Relaxed structures: R-3m YOF(0001) on Cmcm La3TaO7(110)

4 cells of YOF(0001) on 1 of La3TaO7(110), with [10-10] along [1-10]; the film is strained by +2.7% and +2.3% in the plane and −2.2% along its normal. The learned potential PET-MAD placed the film on the substrate, for up to three pairs of terminations. DFT then relaxed up to 6 Å on each side of the interface, with the rest of the substrate held and the rest of the film rigid, and the same atoms of each slab alone.

The interface (24 F, 18 La, 66 O, 6 Ta and 24 Y atoms), relaxed in r2SCAN+rVV10:
138
Lattice="6.7355 0 0 0 7.7489 0 0 0 50.4" pbc="T T F"
La 0.929 7.46 6.962
O 6.369 5.897 7.25
O 6.348 1.553 7.452
La 4.2 2.221 7.495
O 3.185 0.122 7.762
O 2.893 4.067 7.831
La 5.823 5.717 9.435
O 1.021 7.399 9.382
O 2.501 1.979 9.503
O 4.817 3.411 9.555
Ta 2.781 3.961 9.725
Ta 2.958 0.047 9.763
La 6.725 1.91 9.843
O 4.858 0.313 10.032
O 0.909 4.203 9.961
O 3.28 5.848 10.055
O 2.607 0.252 11.681
O 2.892 3.675 11.734
O 6.103 5.85 11.833
O 6.365 1.937 12.18
La 1.692 5.812 12.375
La 5.055 0 12.831
La 5.055 3.875 12.831
La 1.682 1.937 13.287
O 3.745 5.812 13.482
O 3.96 1.937 13.801
O 0.796 4.141 14.016
O 0.796 7.482 14.016
O 0.15 1.937 15.548
O 5.224 4.141 15.572
O 5.224 7.482 15.572
La 3.366 5.812 15.786
Ta 0.423 0 15.953
Ta 0.423 3.875 15.953
La 4.216 1.937 16.119
O 2.358 0.267 16.334
O 2.358 3.608 16.334
O 0.696 5.812 16.358
O 0.05 0.267 17.889
O 0.05 3.608 17.889
O 3.622 5.812 18.104
O 3.837 1.937 18.423
La 5.9 5.812 18.618
La 2.527 0 19.074
La 2.527 3.875 19.074
La 5.89 1.937 19.53
O 1.183 5.811 19.793
O 1.49 1.972 20.126
O 4.89 4.126 20.162
O 4.763 7.528 20.158
O 4.269 1.975 21.783
O 2.695 4.247 21.963
O 6.619 0.398 22.069
Ta 4.599 3.895 22.078
La 0.829 5.881 22.07
O 2.718 7.374 22.133
Ta 4.736 0.073 22.179
O 6.56 3.559 22.431
O 5.051 5.842 22.422
La 1.761 1.858 22.532
O 4.49 0.181 24.066
O 4.352 3.804 24.055
La 3.36 5.937 24.387
O 1.113 5.662 24.563
La 6.553 3.764 24.815
O 1.202 2.04 24.858
F 5.25 5.715 26.063
F 2.445 4.021 26.344
F 2.495 7.579 26.265
F 5.586 1.986 26.422
Y 1.283 1.762 27.047
Y 4.604 0.041 27.27
Y 1.27 5.821 27.291
Y 4.448 3.83 27.403
O 0.034 3.953 27.642
O 0.087 7.665 27.722
O 3.389 1.884 27.825
O 3.46 5.83 27.904
O 4.597 0.022 29.493
O 1.156 1.917 29.458
O 4.557 3.824 29.546
O 1.197 5.788 29.518
Y 0.072 0.001 30.009
Y 3.39 1.899 30.044
Y 0.093 3.832 29.969
Y 3.452 5.818 30.067
F 5.692 1.916 31.046
F 2.306 3.844 31.025
F 5.674 5.799 31.022
F 2.325 7.737 31.023
F 3.442 1.917 32.394
F 0.074 3.854 32.394
F 3.442 5.792 32.394
F 0.074 7.729 32.394
Y 5.688 1.918 33.399
Y 2.32 3.855 33.399
Y 5.688 5.793 33.399
Y 2.32 7.73 33.399
O 1.194 1.917 33.923
O 4.562 3.854 33.923
O 1.194 5.791 33.923
O 4.562 7.728 33.923
O 5.688 1.917 35.641
O 2.32 3.854 35.641
O 5.688 5.791 35.641
O 2.32 7.729 35.641
Y 1.197 1.918 36.164
Y 4.565 3.855 36.164
Y 1.197 5.792 36.164
Y 4.565 7.729 36.164
F 3.441 1.916 37.17
F 0.073 3.853 37.17
F 3.441 5.791 37.17
F 0.073 7.728 37.17
F 1.196 1.917 38.535
F 4.564 3.854 38.535
F 1.196 5.792 38.535
F 4.564 7.729 38.535
Y 3.442 1.918 39.55
Y 0.074 3.856 39.55
Y 3.442 5.793 39.55
Y 0.074 7.73 39.55
O 5.686 1.916 40.082
O 2.319 3.853 40.082
O 5.686 5.79 40.082
O 2.319 7.728 40.082
O 3.447 1.915 41.762
O 0.079 3.852 41.762
O 3.447 5.79 41.762
O 0.079 7.727 41.762
Y 5.689 1.914 42.301
Y 2.321 3.852 42.301
Y 5.689 5.789 42.301
Y 2.321 7.726 42.301
F 1.205 1.917 43.309
F 4.572 3.854 43.309
F 1.205 5.792 43.309
F 4.572 7.729 43.309

The strained slab of R-3m YOF(0001) alone (24 F, 24 O and 24 Y atoms), relaxed in r2SCAN+rVV10:
72
Lattice="6.7355 0 0 0 7.7489 0 0 0 30.24" pbc="T T F"
F 5.657 1.932 6.606
F 2.29 3.87 6.606
F 5.657 5.807 6.606
F 2.29 7.744 6.606
Y 1.172 1.932 7.614
Y 4.54 3.869 7.614
Y 1.172 5.806 7.614
Y 4.54 7.744 7.614
O 3.414 1.932 8.147
O 0.047 3.869 8.147
O 3.414 5.807 8.147
O 0.047 7.744 8.147
O 1.173 1.932 9.828
O 4.541 3.869 9.828
O 1.173 5.807 9.828
O 4.541 7.744 9.828
Y 3.417 1.932 10.359
Y 0.049 3.869 10.359
Y 3.417 5.807 10.359
Y 0.049 7.744 10.359
F 5.663 1.932 11.366
F 2.296 3.869 11.366
F 5.663 5.807 11.366
F 2.296 7.744 11.366
F 3.422 1.932 12.74
F 0.054 3.869 12.74
F 3.422 5.807 12.74
F 0.054 7.744 12.74
Y 5.669 1.933 13.745
Y 2.301 3.87 13.745
Y 5.669 5.807 13.745
Y 2.301 7.745 13.745
O 1.175 1.931 14.269
O 4.543 3.869 14.269
O 1.175 5.806 14.269
O 4.543 7.743 14.269
O 5.668 1.932 15.987
O 2.301 3.869 15.987
O 5.668 5.806 15.987
O 2.301 7.744 15.987
Y 1.178 1.933 16.51
Y 4.545 3.87 16.51
Y 1.178 5.807 16.51
Y 4.545 7.744 16.51
F 3.422 1.931 17.516
F 0.054 3.868 17.516
F 3.422 5.806 17.516
F 0.054 7.743 17.516
F 1.177 1.932 18.881
F 4.545 3.869 18.881
F 1.177 5.807 18.881
F 4.545 7.744 18.881
Y 3.423 1.933 19.897
Y 0.055 3.87 19.897
Y 3.423 5.808 19.897
Y 0.055 7.745 19.897
O 5.667 1.931 20.429
O 2.299 3.868 20.429
O 5.667 5.805 20.429
O 2.299 7.742 20.429
O 3.428 1.93 22.109
O 0.06 3.867 22.109
O 3.428 5.804 22.109
O 0.06 7.742 22.109
Y 5.67 1.929 22.647
Y 2.302 3.866 22.647
Y 5.67 5.804 22.647
Y 2.302 7.741 22.647
F 1.185 1.932 23.655
F 4.553 3.869 23.655
F 1.185 5.806 23.655
F 4.553 7.744 23.655

The interface (24 F, 18 La, 66 O, 6 Ta and 24 Y atoms), relaxed in r2SCAN+rVV10:
138
Lattice="6.7355 0 0 0 7.7489 0 0 0 51.84" pbc="T T F"
O 2.303 1.428 6.559
La 1.176 0.002 7.567
La 4.007 2.03 7.819
O 6.221 1.352 8.2
O 3.35 7.594 8.602
O 3.652 4.165 8.71
O 2.603 1.977 10.033
O 1.033 7.422 10.063
O 1.021 4.251 10.228
La 5.808 5.769 10.253
Ta 2.973 0.011 10.508
La 6.647 1.972 10.518
Ta 2.922 3.9 10.458
O 4.886 0.261 10.905
O 3.245 5.852 10.903
O 4.926 3.628 10.967
O 2.577 0.291 12.41
O 2.667 3.633 12.433
O 6.131 5.842 12.459
O 6.365 1.937 12.873
La 1.692 5.812 13.068
La 5.055 0 13.524
La 5.055 3.875 13.524
La 1.682 1.937 13.98
O 3.745 5.812 14.175
O 3.96 1.937 14.494
O 0.796 4.141 14.709
O 0.796 7.482 14.709
O 0.15 1.937 16.24
O 5.224 4.141 16.264
O 5.224 7.482 16.264
La 3.366 5.812 16.479
Ta 0.423 0 16.645
Ta 0.423 3.875 16.645
La 4.216 1.937 16.811
O 2.358 0.267 17.026
O 2.358 3.608 17.026
O 0.696 5.812 17.05
O 0.05 0.267 18.581
O 0.05 3.608 18.581
O 3.622 5.812 18.797
O 3.837 1.937 19.116
La 5.9 5.812 19.311
La 2.527 0 19.767
La 2.527 3.875 19.767
La 5.89 1.937 20.223
O 1.171 5.774 20.483
O 1.454 1.957 20.829
O 4.971 4.159 20.883
O 4.924 7.506 20.883
O 2.652 7.498 22.292
O 4.332 1.967 22.437
O 2.693 4.117 22.419
Ta 4.603 3.891 22.784
La 0.925 5.846 22.785
Ta 4.656 0.003 22.853
La 1.791 1.864 23.032
O 6.546 0.378 23.114
O 6.544 3.526 23.202
O 5.006 5.837 23.256
O 3.838 0.217 24.585
O 4.26 3.758 24.732
O 1.365 5.226 25.086
La 3.526 5.873 25.579
La 6.434 3.812 25.673
O 5.326 5.258 26.921
F 0.051 2.917 27.908
F 2.79 5.503 28.026
F 3.054 1.451 28.241
F 6.532 7.441 28.321
Y 5.349 5.45 29.1
Y 5.35 1.453 29.269
Y 2.008 3.369 29.266
Y 1.923 7.312 29.272
O 4.28 3.465 29.67
O 0.789 5.26 29.739
O 4.19 7.282 29.748
O 0.873 1.506 29.878
O 5.316 1.48 31.456
O 2.036 3.426 31.463
O 5.335 5.37 31.507
O 1.953 7.245 31.459
Y 0.863 1.471 32.037
Y 4.249 3.456 31.972
Y 0.823 5.328 31.98
Y 4.211 7.263 31.999
F 3.082 1.454 33.002
F 6.489 3.393 32.989
F 3.088 5.353 33.017
F 6.468 7.31 33.006
F 0.856 1.469 34.374
F 4.224 3.406 34.374
F 0.856 5.343 34.374
F 4.224 7.281 34.374
Y 3.103 1.47 35.379
Y 6.47 3.407 35.379
Y 3.103 5.344 35.379
Y 6.47 7.282 35.379
O 5.345 1.468 35.903
O 1.977 3.405 35.903
O 5.345 5.343 35.903
O 1.977 7.28 35.903
O 3.102 1.469 37.621
O 6.47 3.406 37.621
O 3.102 5.343 37.621
O 6.47 7.28 37.621
Y 5.347 1.469 38.144
Y 1.979 3.407 38.144
Y 5.347 5.344 38.144
Y 1.979 7.281 38.144
F 0.856 1.468 39.15
F 4.223 3.405 39.15
F 0.856 5.342 39.15
F 4.223 7.28 39.15
F 5.346 1.469 40.515
F 1.979 3.406 40.515
F 5.346 5.343 40.515
F 1.979 7.281 40.515
Y 0.857 1.47 41.531
Y 4.224 3.407 41.531
Y 0.857 5.344 41.531
Y 4.224 7.282 41.531
O 3.101 1.468 42.063
O 6.469 3.405 42.063
O 3.101 5.342 42.063
O 6.469 7.279 42.063
O 0.861 1.467 43.742
O 4.229 3.404 43.742
O 0.861 5.341 43.742
O 4.229 7.279 43.742
Y 3.103 1.466 44.282
Y 6.471 3.403 44.282
Y 3.103 5.341 44.282
Y 6.471 7.278 44.282
F 5.355 1.469 45.289
F 1.987 3.406 45.289
F 5.355 5.343 45.289
F 1.987 7.281 45.289

The interface (24 F, 18 La, 66 O, 6 Ta and 24 Y atoms), relaxed in r2SCAN+rVV10:
138
Lattice="6.7355 0 0 0 7.7489 0 0 0 53.76" pbc="T T F"
O 2.215 6.614 7.295
La 3.994 5.746 8.223
La 1.134 7.738 8.708
O 6.074 6.452 8.935
O 3.622 4.261 9.849
O 3.242 7.333 9.752
O 2.471 1.951 11.249
O 0.943 7.537 11.221
La 5.865 5.791 11.339
O 0.991 4.189 11.396
Ta 2.94 0.029 11.647
Ta 2.91 3.84 11.605
La 6.596 2.006 11.781
O 4.851 0.316 11.982
O 4.888 3.607 12.123
O 3.149 5.845 12.073
O 2.59 0.274 13.566
O 2.652 3.614 13.581
O 6.13 5.863 13.647
O 6.365 1.937 14.024
La 1.692 5.812 14.219
La 5.055 0 14.675
La 5.055 3.875 14.675
La 1.682 1.937 15.131
O 3.745 5.812 15.326
O 3.96 1.937 15.645
O 0.796 4.141 15.861
O 0.796 7.482 15.861
O 0.15 1.937 17.392
O 5.224 4.141 17.416
O 5.224 7.482 17.416
La 3.366 5.812 17.631
Ta 0.423 0 17.797
Ta 0.423 3.875 17.797
La 4.216 1.937 17.963
O 2.358 0.267 18.178
O 2.358 3.608 18.178
O 0.696 5.812 18.202
O 0.05 0.267 19.733
O 0.05 3.608 19.733
O 3.622 5.812 19.949
O 3.837 1.937 20.268
La 5.9 5.812 20.462
La 2.527 0 20.919
La 2.527 3.875 20.919
La 5.89 1.937 21.375
O 1.15 5.767 21.695
O 1.45 2.003 21.922
O 4.93 7.487 22.015
O 4.998 4.142 22.087
O 2.678 7.485 23.377
O 4.432 1.965 23.55
O 2.747 4.165 23.711
La 1.015 5.874 23.897
Ta 4.658 3.886 24.006
Ta 4.657 7.696 23.963
O 6.557 0.32 24.237
La 1.752 1.895 24.227
O 5.055 5.828 24.387
O 6.643 3.682 24.459
O 3.742 0.374 25.651
O 4.417 3.394 25.946
O 1.584 2.573 26.569
La 6.504 3.707 26.946
La 3.538 1.731 27.367
O 5.616 2.131 28.291
F 0.631 5.237 29.02
F 4.067 4.118 29.268
F 4.244 7.541 29.405
F 1.371 1.78 29.465
Y 5.636 1.727 30.369
Y 2.13 3.761 30.492
Y 5.439 5.626 30.455
Y 2.217 7.7 30.58
O 6.704 7.508 30.936
O 3.417 1.868 31.014
O 6.595 3.707 31.007
O 3.131 5.724 31.058
O 2.139 3.725 32.702
O 5.469 5.664 32.665
O 2.163 7.688 32.743
O 5.581 1.748 32.771
Y 3.34 1.834 33.246
Y 6.632 3.694 33.229
Y 6.635 7.596 33.232
Y 3.249 5.683 33.257
F 4.395 3.748 34.239
F 1.017 5.677 34.225
F 1.055 1.815 34.274
F 4.398 7.583 34.253
F 3.273 1.797 35.611
F 6.64 3.735 35.611
F 3.273 5.672 35.611
F 6.64 7.609 35.611
Y 1.026 1.798 36.617
Y 4.394 3.735 36.617
Y 1.026 5.673 36.617
Y 4.394 7.61 36.617
O 5.519 1.797 37.14
O 2.152 3.734 37.14
O 5.519 5.671 37.14
O 2.152 7.608 37.14
O 1.026 1.797 38.858
O 4.394 3.734 38.858
O 1.026 5.672 38.858
O 4.394 7.609 38.858
Y 5.517 1.798 39.381
Y 2.149 3.735 39.381
Y 5.517 5.672 39.381
Y 2.149 7.609 39.381
F 3.273 1.796 40.387
F 6.641 3.734 40.387
F 3.273 5.671 40.387
F 6.641 7.608 40.387
F 5.518 1.797 41.752
F 2.15 3.735 41.752
F 5.518 5.672 41.752
F 2.15 7.609 41.752
Y 3.272 1.798 42.768
Y 6.64 3.736 42.768
Y 3.272 5.673 42.768
Y 6.64 7.61 42.768
O 1.028 1.796 43.3
O 4.395 3.733 43.3
O 1.028 5.67 43.3
O 4.395 7.608 43.3
O 3.267 1.795 44.98
O 6.635 3.732 44.98
O 3.267 5.67 44.98
O 6.635 7.607 44.98
Y 1.025 1.794 45.519
Y 4.393 3.732 45.519
Y 1.025 5.669 45.519
Y 4.393 7.606 45.519
F 5.509 1.797 46.526
F 2.142 3.734 46.526
F 5.509 5.672 46.526
F 2.142 7.609 46.526
